Relaxed structures from a DFT study of Mn substituting for Ir at the Σ5 (310)[001] symmetric tilt grain boundary in CsCl-type IrAl

They can include metastable forms and reference structures, such as a clean host or a free molecule. Learned potentials proposed many of the starting structures, and made any amorphous part.

A slab (Al78Ir77Mn, net moment 4.8 μB), relaxed in r2SCAN with the first 24 atoms held:
156
Lattice="8.9808 0 0 0 9.4666 0 0 0 38.58" pbc="T T F"
Al 1.499 7.913 16.852
Al 4.492 7.913 16.852
Al 7.486 7.913 16.852
Al 1.499 1.309 17.515
Al 4.492 1.309 17.515
Al 7.486 1.309 17.515
Ir 0.002 5.98 17.542
Ir 2.995 5.98 17.542
Ir 5.989 5.98 17.542
Al 1.499 4.112 18.808
Al 4.492 4.112 18.808
Al 7.486 4.112 18.808
Ir 0.002 9.014 18.815
Ir 2.995 9.014 18.815
Ir 5.989 9.014 18.815
Al 1.499 1.297 20.113
Al 4.492 1.297 20.113
Al 7.486 1.297 20.113
Ir 0.002 5.979 20.097
Ir 2.995 5.979 20.097
Ir 5.989 5.979 20.097
Al 1.499 7.908 20.777
Al 4.492 7.908 20.777
Al 7.486 7.908 20.777
Al 1.483 4.966 6.522
Al 4.512 4.968 6.521
Al 7.488 5.12 6.473
Ir 6.038 3.251 7.356
Ir 8.938 3.251 7.357
Al 7.486 1.254 8.027
Al 1.451 1.387 8.103
Al 4.545 1.387 8.102
Ir 2.997 6.045 8.129
Ir 0.011 6.14 8.205
Ir 5.983 6.14 8.204
Al 1.524 4.212 9.072
Al 4.471 4.211 9.072
Al 7.488 4.29 9.139
Ir 0.005 8.994 9.125
Ir 5.986 8.994 9.126
Ir 2.998 9.097 9.091
Al 1.538 7.131 9.938
Al 4.456 7.131 9.938
Al 7.487 7.115 9.979
Ir 5.997 2.347 10.103
Ir 8.978 2.347 10.104
Ir 2.997 2.378 10.068
Al 1.5 0.424 10.943
Al 4.493 0.424 10.944
Al 7.487 0.415 10.937
Ir 0.015 5.193 11.025
Ir 2.997 5.197 11.002
Ir 5.979 5.193 11.025
Al 1.502 3.269 11.931
Al 4.491 3.27 11.931
Al 7.487 3.281 11.939
Ir 2.996 7.994 11.946
Ir 0.008 7.992 11.961
Ir 5.985 7.992 11.961
Ir 2.996 1.344 12.917
Ir 0.003 1.351 12.908
Ir 5.99 1.352 12.908
Al 1.504 6.11 12.895
Al 4.488 6.11 12.895
Al 7.487 6.109 12.895
Ir 0.004 4.195 13.835
Ir 2.996 4.193 13.825
Ir 5.988 4.195 13.835
Al 1.5 8.908 13.83
Al 4.492 8.907 13.83
Al 7.486 8.906 13.825
Al 1.499 2.299 14.803
Al 4.493 2.299 14.803
Al 7.487 2.302 14.802
Ir 0.003 7.036 14.792
Ir 2.996 7.036 14.789
Ir 5.989 7.036 14.792
Ir 0.002 0.339 15.743
Ir 5.989 0.339 15.743
Al 1.5 5.126 15.732
Al 4.492 5.126 15.732
Al 7.486 5.126 15.733
Ir 2.996 0.332 15.753
Ir 0.003 3.209 16.716
Ir 2.996 3.208 16.714
Ir 5.989 3.209 16.716
Ir 0.002 3.203 20.906
Ir 2.995 3.203 20.906
Ir 5.989 3.202 20.904
Ir 0.002 0.331 21.891
Ir 2.995 0.332 21.892
Ir 5.989 0.331 21.889
Al 1.499 5.12 21.897
Al 4.492 5.12 21.896
Al 7.486 5.12 21.896
Al 1.499 2.296 22.813
Al 4.491 2.296 22.812
Al 7.487 2.296 22.811
Ir 0.003 7.03 22.855
Ir 2.995 7.029 22.855
Ir 5.989 7.03 22.853
Ir 0.003 4.185 23.797
Ir 2.995 4.185 23.797
Ir 5.989 4.184 23.79
Al 1.499 8.893 23.807
Al 4.491 8.894 23.804
Al 7.487 8.893 23.804
Ir 0.003 1.348 24.716
Ir 2.994 1.348 24.717
Ir 5.989 1.347 24.71
Al 1.499 6.098 24.737
Al 4.493 6.098 24.732
Al 7.486 6.099 24.732
Al 1.499 3.261 25.689
Al 4.491 3.261 25.684
Al 7.488 3.261 25.683
Ir 0.003 7.984 25.703
Ir 2.995 7.984 25.703
Ir 5.989 7.985 25.698
Al 4.493 0.424 26.648
Al 7.486 0.424 26.648
Ir 5.989 5.149 26.604
Ir 2.999 5.159 26.621
Ir 8.979 5.16 26.621
Al 1.499 0.423 26.656
Ir 5.99 2.344 27.536
Ir 3 2.341 27.558
Ir 8.979 2.341 27.557
Al 4.507 7.046 27.647
Al 7.472 7.046 27.646
Al 1.5 7.039 27.661
Ir 0.001 8.959 28.501
Ir 2.999 8.959 28.502
Ir 5.99 8.968 28.494
Al 1.499 4.269 28.565
Al 4.495 4.293 28.598
Al 7.484 4.292 28.598
Al 1.499 1.424 29.478
Al 4.511 1.403 29.468
Al 7.469 1.404 29.467
Ir 0.002 6.168 29.505
Ir 2.997 6.168 29.508
Ir 5.99 6.178 29.475
Ir 3.004 3.329 30.408
Ir 5.989 3.304 30.369
Ir 8.975 3.331 30.408
Al 1.499 7.994 30.539
Al 4.493 7.932 30.576
Al 7.488 7.932 30.576
Ir 3.008 0.444 31.249
Ir 8.972 0.445 31.249
Ir 5.99 0.406 31.252
Mn 1.499 5.194 31.45
Al 1.499 2.219 32.112
Al 4.518 2.241 32.099
Al 7.462 2.241 32.099

A slab (Al78Ir77Mn, net moment 4.1 μB), relaxed in r2SCAN with the first 24 atoms held:
156
Lattice="8.9808 0 0 0 9.4666 0 0 0 38.58" pbc="T T F"
Al 1.499 7.913 16.852
Al 4.492 7.913 16.852
Al 7.486 7.913 16.852
Al 1.499 1.309 17.515
Al 4.492 1.309 17.515
Al 7.486 1.309 17.515
Ir 0.002 5.98 17.542
Ir 2.995 5.98 17.542
Ir 5.989 5.98 17.542
Al 1.499 4.112 18.808
Al 4.492 4.112 18.808
Al 7.486 4.112 18.808
Ir 0.002 9.014 18.815
Ir 2.995 9.014 18.815
Ir 5.989 9.014 18.815
Al 1.499 1.297 20.113
Al 4.492 1.297 20.113
Al 7.486 1.297 20.113
Ir 0.002 5.979 20.097
Ir 2.995 5.979 20.097
Ir 5.989 5.979 20.097
Al 1.499 7.908 20.777
Al 4.492 7.908 20.777
Al 7.486 7.908 20.777
Al 1.501 5.062 6.492
Al 4.495 5.062 6.492
Al 7.489 5.062 6.492
Ir 0.006 3.238 7.347
Ir 2.999 3.238 7.347
Ir 5.993 3.238 7.347
Al 1.501 1.293 8.039
Al 4.495 1.294 8.039
Al 7.488 1.293 8.039
Ir 0.004 6.143 8.193
Ir 2.997 6.143 8.193
Ir 5.991 6.143 8.193
Al 1.501 4.257 9.111
Al 4.494 4.257 9.111
Al 7.488 4.257 9.111
Ir 0.002 8.992 9.116
Ir 2.996 8.992 9.116
Ir 5.989 8.992 9.116
Al 1.5 7.11 9.978
Al 4.494 7.11 9.978
Al 7.487 7.11 9.978
Ir 0.004 2.333 10.1
Ir 2.997 2.333 10.1
Ir 5.991 2.333 10.1
Al 1.5 0.411 10.932
Al 4.494 0.411 10.932
Al 7.487 0.411 10.932
Ir 0.003 5.184 11.029
Ir 2.997 5.184 11.029
Ir 5.991 5.184 11.029
Al 1.5 3.261 11.931
Al 4.494 3.261 11.93
Al 7.487 3.261 11.931
Ir 0.003 7.987 11.966
Ir 2.997 7.987 11.966
Ir 5.99 7.987 11.966
Ir 0.003 1.344 12.908
Ir 2.996 1.344 12.908
Ir 5.99 1.344 12.908
Al 1.5 6.105 12.905
Al 4.493 6.105 12.905
Al 7.487 6.105 12.905
Ir 0.003 4.189 13.835
Ir 2.996 4.189 13.835
Ir 5.99 4.189 13.835
Al 1.499 8.905 13.831
Al 4.493 8.904 13.831
Al 7.486 8.905 13.831
Al 1.499 2.298 14.801
Al 4.493 2.298 14.801
Al 7.486 2.298 14.801
Ir 0.002 7.034 14.796
Ir 2.996 7.034 14.796
Ir 5.989 7.034 14.796
Ir 0.002 0.338 15.744
Ir 2.996 0.337 15.744
Ir 5.989 0.337 15.744
Al 1.499 5.122 15.734
Al 4.493 5.123 15.734
Al 7.486 5.123 15.734
Ir 0.003 3.208 16.717
Ir 2.997 3.207 16.716
Ir 5.989 3.207 16.716
Ir 0.002 3.202 20.901
Ir 2.994 3.202 20.905
Ir 5.99 3.202 20.905
Ir 0.002 0.331 21.892
Ir 2.995 0.33 21.89
Ir 5.989 0.33 21.889
Al 1.499 5.122 21.894
Al 4.492 5.121 21.894
Al 7.485 5.122 21.893
Al 1.498 2.293 22.809
Al 4.492 2.295 22.81
Al 7.486 2.293 22.809
Ir 0.002 7.031 22.858
Ir 2.995 7.03 22.855
Ir 5.989 7.03 22.855
Ir 0.002 4.184 23.789
Ir 2.995 4.186 23.79
Ir 5.99 4.186 23.79
Al 1.499 8.891 23.81
Al 4.492 8.891 23.808
Al 7.485 8.891 23.81
Ir 0.002 1.345 24.714
Ir 2.994 1.346 24.707
Ir 5.99 1.346 24.707
Al 1.499 6.098 24.732
Al 4.492 6.103 24.731
Al 7.485 6.098 24.732
Al 1.498 3.263 25.674
Al 4.492 3.265 25.676
Al 7.486 3.263 25.674
Ir 0.002 7.981 25.71
Ir 2.995 7.982 25.709
Ir 5.988 7.982 25.709
Al 4.492 0.421 26.637
Ir 0.002 5.176 26.636
Ir 3 5.158 26.61
Ir 5.984 5.158 26.61
Al 1.494 0.416 26.655
Al 7.491 0.416 26.654
Ir 0.002 2.335 27.531
Ir 2.998 2.337 27.527
Ir 5.986 2.338 27.527
Al 1.489 7.035 27.67
Al 4.492 7.035 27.689
Al 7.496 7.035 27.67
Al 1.512 4.248 28.527
Al 7.473 4.249 28.527
Ir 0.002 8.915 28.521
Ir 3.001 8.976 28.498
Ir 5.984 8.976 28.498
Al 4.492 4.311 28.6
Al 1.512 1.418 29.472
Al 7.472 1.418 29.472
Al 4.493 1.469 29.463
Ir 2.911 6.175 29.494
Ir 6.074 6.176 29.494
Mn 0.004 5.977 29.917
Ir 0.001 3.32 30.331
Ir 2.976 3.357 30.363
Ir 6.009 3.358 30.362
Al 4.492 7.949 30.56
Al 1.628 8.054 30.571
Al 7.357 8.056 30.567
Ir 0.002 0.411 31.245
Ir 3.042 0.497 31.263
Ir 5.942 0.497 31.263
Al 1.488 2.269 32.078
Al 7.496 2.269 32.078
Al 4.492 2.368 32.088

A slab (Al78Ir77Mn, net moment 4.2 μB), relaxed in r2SCAN with the first 24 atoms held:
156
Lattice="8.9808 0 0 0 9.4666 0 0 0 38.58" pbc="T T F"
Al 1.499 7.913 16.852
Al 4.492 7.913 16.852
Al 7.486 7.913 16.852
Al 1.499 1.309 17.515
Al 4.492 1.309 17.515
Al 7.486 1.309 17.515
Ir 0.002 5.98 17.542
Ir 2.995 5.98 17.542
Ir 5.989 5.98 17.542
Al 1.499 4.112 18.808
Al 4.492 4.112 18.808
Al 7.486 4.112 18.808
Ir 0.002 9.014 18.815
Ir 2.995 9.014 18.815
Ir 5.989 9.014 18.815
Al 1.499 1.297 20.113
Al 4.492 1.297 20.113
Al 7.486 1.297 20.113
Ir 0.002 5.979 20.097
Ir 2.995 5.979 20.097
Ir 5.989 5.979 20.097
Al 1.499 7.908 20.777
Al 4.492 7.908 20.777
Al 7.486 7.908 20.777
Al 1.501 5.067 6.49
Al 4.495 5.067 6.49
Al 7.488 5.067 6.49
Ir 0.006 3.243 7.344
Ir 2.999 3.243 7.344
Ir 5.993 3.243 7.344
Al 1.501 1.299 8.037
Al 4.494 1.299 8.037
Al 7.488 1.299 8.037
Ir 0.003 6.149 8.191
Ir 2.997 6.149 8.191
Ir 5.991 6.149 8.191
Al 1.5 4.262 9.109
Al 4.494 4.262 9.109
Al 7.488 4.262 9.109
Ir 0.002 8.997 9.114
Ir 2.995 8.997 9.114
Ir 5.989 8.997 9.114
Al 1.5 7.115 9.977
Al 4.493 7.115 9.977
Al 7.487 7.115 9.977
Ir 0.004 2.338 10.097
Ir 2.997 2.338 10.098
Ir 5.991 2.338 10.098
Al 1.5 0.415 10.931
Al 4.493 0.415 10.931
Al 7.487 0.415 10.931
Ir 0.003 5.188 11.027
Ir 2.997 5.188 11.027
Ir 5.99 5.188 11.027
Al 1.5 3.265 11.929
Al 4.493 3.265 11.929
Al 7.487 3.265 11.929
Ir 0.003 7.991 11.964
Ir 2.996 7.991 11.964
Ir 5.99 7.991 11.964
Ir 0.003 1.348 12.907
Ir 2.996 1.348 12.907
Ir 5.99 1.348 12.907
Al 1.499 6.109 12.904
Al 4.493 6.109 12.904
Al 7.487 6.109 12.904
Ir 0.003 4.192 13.833
Ir 2.996 4.192 13.833
Ir 5.99 4.192 13.833
Al 1.499 8.908 13.83
Al 4.493 8.908 13.83
Al 7.487 8.908 13.83
Al 1.499 2.3 14.8
Al 4.493 2.3 14.8
Al 7.487 2.3 14.8
Ir 0.002 7.036 14.795
Ir 2.996 7.037 14.795
Ir 5.989 7.037 14.795
Ir 0.002 0.339 15.743
Ir 2.996 0.339 15.743
Ir 5.989 0.339 15.743
Al 1.499 5.124 15.733
Al 4.493 5.125 15.733
Al 7.486 5.124 15.733
Ir 0.003 3.208 16.716
Ir 2.996 3.209 16.715
Ir 5.99 3.209 16.715
Ir 0.002 3.204 20.907
Ir 2.995 3.203 20.905
Ir 5.99 3.203 20.905
Ir 0.002 0.329 21.885
Ir 2.996 0.334 21.893
Ir 5.989 0.334 21.893
Al 1.499 5.122 21.898
Al 4.492 5.121 21.897
Al 7.485 5.122 21.897
Al 1.498 2.297 22.812
Al 4.492 2.298 22.813
Al 7.486 2.297 22.812
Ir 0.002 7.031 22.857
Ir 2.995 7.032 22.854
Ir 5.989 7.032 22.854
Ir 0.002 4.188 23.795
Ir 2.996 4.185 23.792
Ir 5.989 4.185 23.792
Al 1.499 8.895 23.808
Al 4.492 8.896 23.808
Al 7.485 8.894 23.808
Ir 0.002 1.347 24.705
Ir 2.996 1.353 24.72
Ir 5.989 1.353 24.72
Al 1.503 6.102 24.735
Al 4.492 6.102 24.735
Al 7.482 6.102 24.736
Al 1.498 3.263 25.684
Al 4.492 3.265 25.69
Al 7.488 3.262 25.684
Ir 0.002 7.99 25.709
Ir 2.998 7.987 25.703
Ir 5.987 7.987 25.703
Ir 0.002 5.164 26.608
Ir 2.999 5.154 26.61
Ir 5.986 5.154 26.61
Al 1.497 0.431 26.652
Al 4.493 0.427 26.655
Al 7.489 0.431 26.652
Ir 0.003 2.357 27.572
Ir 2.997 2.353 27.559
Ir 5.989 2.353 27.558
Al 4.493 7.037 27.675
Al 1.511 7.054 27.651
Al 7.476 7.054 27.651
Ir 0.003 8.988 28.51
Ir 2.994 8.972 28.495
Ir 5.992 8.971 28.494
Al 1.486 4.273 28.559
Al 4.493 4.283 28.634
Al 7.501 4.273 28.559
Al 1.489 1.437 29.487
Al 4.494 1.442 29.467
Al 7.497 1.438 29.486
Ir 0.004 6.159 29.463
Ir 2.978 6.151 29.483
Ir 6.008 6.151 29.482
Ir 2.906 3.314 30.412
Ir 6.081 3.317 30.412
Al 1.493 7.942 30.538
Al 7.494 7.942 30.536
Al 4.494 7.871 30.565
Mn 0.005 3.858 30.787
Ir 3.03 0.383 31.224
Ir 5.959 0.383 31.223
Ir 0.003 0.484 31.272
Al 4.494 2.249 32.077
Al 1.617 2.123 32.192
Al 7.37 2.124 32.192
